Relaxed structures: Pm-3m MgAg(111) on P63mc CdBr2(0001) [4H polytype]

3 cells of MgAg(111) on 4 of CdBr2(0001), with [11-2] along [11-20]; the film is strained by −0.9% and −0.9% in the plane and +0.6% along its normal. The learned potential PET-MAD placed the film on the substrate, for up to three pairs of terminations. DFT then relaxed up to 6 Å on each side of the interface, with the rest of the substrate held and the rest of the film rigid, and the same atoms of each slab alone.

The interface (21 Ag, 32 Br, 16 Cd and 21 Mg atoms), relaxed in r2SCAN+rVV10:
90
Lattice="7.9799 0 0 -3.99 6.9108 0 0 0 50.4" pbc="T T F"
Br 0 2.3 6.949
Br 3.99 2.3 6.949
Br -1.995 5.755 6.949
Br 1.995 5.755 6.949
Cd 1.996 1.148 8.51
Cd 5.986 1.148 8.51
Cd 0.001 4.603 8.51
Cd 3.991 4.603 8.51
Br 1.995 3.451 10.07
Br 5.985 3.451 10.07
Br 0 6.907 10.07
Br 3.99 6.907 10.07
Br 1.995 1.152 13.213
Br 5.985 1.152 13.213
Br 0 4.607 13.213
Br 3.99 4.607 13.213
Cd 0 2.304 14.784
Cd 3.99 2.304 14.784
Cd -1.995 5.759 14.784
Cd 1.995 5.759 14.784
Br 0 0 16.354
Br 3.99 0 16.354
Br -1.995 3.455 16.354
Br 1.995 3.455 16.354
Br 0 2.304 19.519
Br 3.99 2.304 19.519
Br -1.995 5.759 19.519
Br 1.995 5.759 19.519
Cd 1.995 1.152 21.09
Cd 5.985 1.152 21.09
Cd 0 4.607 21.09
Cd 3.99 4.607 21.09
Br 0 0 22.66
Br 3.99 0 22.66
Br -1.995 3.455 22.66
Br 1.995 3.455 22.66
Br 1.984 1.124 25.718
Br 6.012 1.157 25.743
Br 4.069 4.577 25.713
Br 0.029 4.667 25.72
Cd 0.045 2.339 27.244
Cd 3.984 2.308 27.234
Cd 2.048 5.737 27.233
Cd -1.966 5.764 27.319
Br 3.978 0.132 28.947
Br 2.026 3.474 28.881
Br -1.854 3.466 28.958
Br 3.947 6.829 28.952
Mg 3.396 1.136 31.52
Mg -0.618 3.467 31.521
Mg 3.41 5.783 31.518
Ag 0.742 1.176 32.49
Ag 4.699 3.455 32.498
Ag 0.739 5.741 32.503
Mg 6.055 1.155 33.249
Mg 2.062 3.456 33.24
Mg -1.931 5.766 33.259
Ag 3.393 1.148 34.36
Ag -0.602 3.45 34.358
Ag 3.389 5.762 34.356
Mg 0.727 1.138 35.303
Mg 4.721 3.453 35.305
Mg 0.727 5.755 35.308
Ag 6.051 1.152 36.175
Ag 2.059 3.448 36.162
Ag -1.929 5.757 36.182
Mg 3.387 1.143 37.212
Mg -0.603 3.447 37.212
Mg 3.387 5.751 37.212
Ag 0.727 1.143 38.166
Ag 4.717 3.447 38.166
Ag 0.727 5.751 38.166
Mg 6.048 1.144 39.145
Mg 2.059 3.447 39.145
Mg -1.931 5.751 39.145
Ag 3.388 1.145 40.038
Ag -0.602 3.449 40.038
Ag 3.388 5.752 40.038
Mg 0.729 1.145 40.934
Mg 4.719 3.448 40.934
Mg 0.729 5.752 40.934
Ag 6.049 1.146 42.097
Ag 2.059 3.449 42.097
Ag -1.931 5.753 42.097
Mg 3.39 1.146 42.895
Mg -0.6 3.449 42.895
Mg 3.39 5.753 42.895
Ag 0.731 1.145 43.579
Ag 4.721 3.449 43.579
Ag 0.731 5.753 43.579

The strained slab of Pm-3m MgAg(111) alone (21 Ag and 21 Mg atoms), relaxed in r2SCAN+rVV10:
42
Lattice="7.9799 0 0 -3.99 6.9108 0 0 0 25.6" pbc="T T F"
Mg 3.416 1.184 6.78
Mg -0.576 3.488 6.78
Mg 3.416 5.792 6.78
Ag 0.756 1.185 7.689
Ag 4.745 3.488 7.69
Ag 0.756 5.792 7.689
Mg 6.073 1.18 8.475
Mg 2.083 3.484 8.474
Mg -1.907 5.788 8.475
Ag 3.408 1.172 9.599
Ag -0.581 3.475 9.599
Ag 3.408 5.778 9.599
Mg 0.744 1.164 10.516
Mg 4.735 3.468 10.516
Mg 0.744 5.772 10.515
Ag 6.068 1.169 11.419
Ag 2.078 3.473 11.418
Ag -1.912 5.777 11.419
Mg 3.405 1.164 12.439
Mg -0.585 3.468 12.439
Mg 3.405 5.771 12.439
Ag 0.745 1.164 13.394
Ag 4.734 3.468 13.394
Ag 0.745 5.771 13.394
Mg 6.066 1.165 14.372
Mg 2.076 3.468 14.372
Mg -1.914 5.772 14.372
Ag 3.406 1.166 15.265
Ag -0.584 3.47 15.265
Ag 3.406 5.773 15.265
Mg 0.747 1.165 16.161
Mg 4.737 3.469 16.161
Mg 0.747 5.773 16.161
Ag 6.066 1.166 17.324
Ag 2.076 3.47 17.324
Ag -1.914 5.774 17.324
Mg 3.408 1.166 18.122
Mg -0.582 3.47 18.122
Mg 3.408 5.774 18.122
Ag 0.748 1.166 18.807
Ag 4.738 3.47 18.807
Ag 0.748 5.773 18.807

The interface (21 Ag, 32 Br, 16 Cd and 21 Mg atoms), relaxed in r2SCAN+rVV10:
90
Lattice="7.9799 0 0 -3.99 6.9108 0 0 0 50.4" pbc="T T F"
Br 0 2.3 6.915
Br 3.99 2.3 6.915
Br -1.995 5.755 6.915
Br 1.995 5.755 6.915
Cd 1.996 1.148 8.476
Cd 5.986 1.148 8.476
Cd 0.001 4.603 8.476
Cd 3.991 4.603 8.476
Br 1.995 3.451 10.037
Br 5.985 3.451 10.037
Br 0 6.907 10.037
Br 3.99 6.907 10.037
Br 1.995 1.152 13.179
Br 5.985 1.152 13.179
Br 0 4.607 13.179
Br 3.99 4.607 13.179
Cd 0 2.304 14.75
Cd 3.99 2.304 14.75
Cd -1.995 5.759 14.75
Cd 1.995 5.759 14.75
Br 0 0 16.32
Br 3.99 0 16.32
Br -1.995 3.455 16.32
Br 1.995 3.455 16.32
Br 0 2.304 19.485
Br 3.99 2.304 19.485
Br -1.995 5.759 19.485
Br 1.995 5.759 19.485
Cd 1.995 1.152 21.056
Cd 5.985 1.152 21.056
Cd 0 4.607 21.056
Cd 3.99 4.607 21.056
Br 0 0 22.627
Br 3.99 0 22.627
Br -1.995 3.455 22.627
Br 1.995 3.455 22.627
Br 2.016 1.122 25.686
Br 6.022 1.122 25.677
Br 0.001 4.59 25.685
Br 4.006 4.559 25.679
Cd 0.022 2.275 27.238
Cd 4.017 2.264 27.232
Cd -1.986 5.723 27.235
Cd 2.021 5.731 27.217
Br 1.991 3.439 28.829
Br -3.95 6.853 28.836
Br 0.037 6.894 28.822
Br 6 3.411 28.851
Ag 4.749 0.941 31.548
Ag 0.809 3.259 31.535
Ag 4.739 5.6 31.527
Mg -1.875 3.291 32.126
Mg 2.113 0.975 32.282
Mg 2.109 5.583 32.276
Ag -0.563 1.017 32.961
Ag 3.481 3.289 32.974
Ag -0.558 5.563 32.985
Mg 4.763 0.958 34.188
Mg 0.79 3.263 34.182
Mg -3.22 5.586 34.179
Ag 2.096 0.945 35.147
Ag 6.088 3.26 35.056
Ag 2.099 5.547 35.14
Mg 7.406 0.952 35.986
Mg 3.437 3.244 35.989
Mg -0.57 5.538 35.993
Ag 4.752 0.937 37.027
Ag 0.762 3.24 37.027
Ag 4.752 5.544 37.027
Mg 2.092 0.937 37.982
Mg 6.082 3.24 37.982
Mg 2.092 5.544 37.982
Ag 7.41 0.937 38.922
Ag 3.42 3.241 38.922
Ag -0.57 5.545 38.922
Mg 4.753 0.937 39.841
Mg 0.763 3.241 39.841
Mg 4.753 5.545 39.841
Ag 2.092 0.938 40.8
Ag 6.082 3.242 40.8
Ag 2.092 5.545 40.8
Mg 7.413 0.938 41.793
Mg 3.423 3.241 41.793
Mg -0.567 5.545 41.793
Ag 4.757 0.938 42.63
Ag 0.767 3.241 42.63
Ag 4.757 5.545 42.63
Mg 2.096 0.94 43.615
Mg 6.086 3.243 43.615
Mg 2.096 5.547 43.615

The strained slab of Pm-3m MgAg(111) alone (21 Ag and 21 Mg atoms), relaxed in r2SCAN+rVV10:
42
Lattice="7.9799 0 0 -3.99 6.9108 0 0 0 25.6" pbc="T T F"
Ag 4.779 0.957 6.758
Ag 0.789 3.26 6.757
Ag -3.203 5.565 6.758
Mg 2.129 0.974 7.395
Mg -1.862 3.279 7.391
Mg 2.128 5.582 7.395
Ag -0.527 0.985 8.172
Ag 3.464 3.287 8.174
Ag -0.527 5.59 8.176
Mg 4.787 0.971 9.391
Mg 0.798 3.275 9.391
Mg -3.194 5.58 9.391
Ag 2.119 0.957 10.297
Ag -1.871 3.261 10.293
Ag 2.118 5.564 10.297
Mg -0.544 0.954 11.185
Mg 3.447 3.257 11.185
Mg -0.544 5.56 11.186
Ag 4.776 0.954 12.217
Ag 0.786 3.258 12.217
Ag -3.204 5.561 12.217
Mg 2.116 0.954 13.171
Mg -1.874 3.258 13.171
Mg 2.116 5.561 13.171
Ag -0.545 0.955 14.111
Ag 3.445 3.258 14.111
Ag -0.545 5.562 14.111
Mg 4.778 0.954 15.031
Mg 0.788 3.258 15.031
Mg -3.202 5.562 15.031
Ag 2.116 0.955 15.99
Ag -1.874 3.259 15.99
Ag 2.116 5.562 15.99
Mg -0.543 0.955 16.983
Mg 3.447 3.258 16.983
Mg -0.543 5.562 16.983
Ag 4.782 0.955 17.82
Ag 0.792 3.258 17.82
Ag -3.198 5.562 17.82
Mg 2.12 0.957 18.805
Mg -1.87 3.26 18.805
Mg 2.12 5.564 18.805
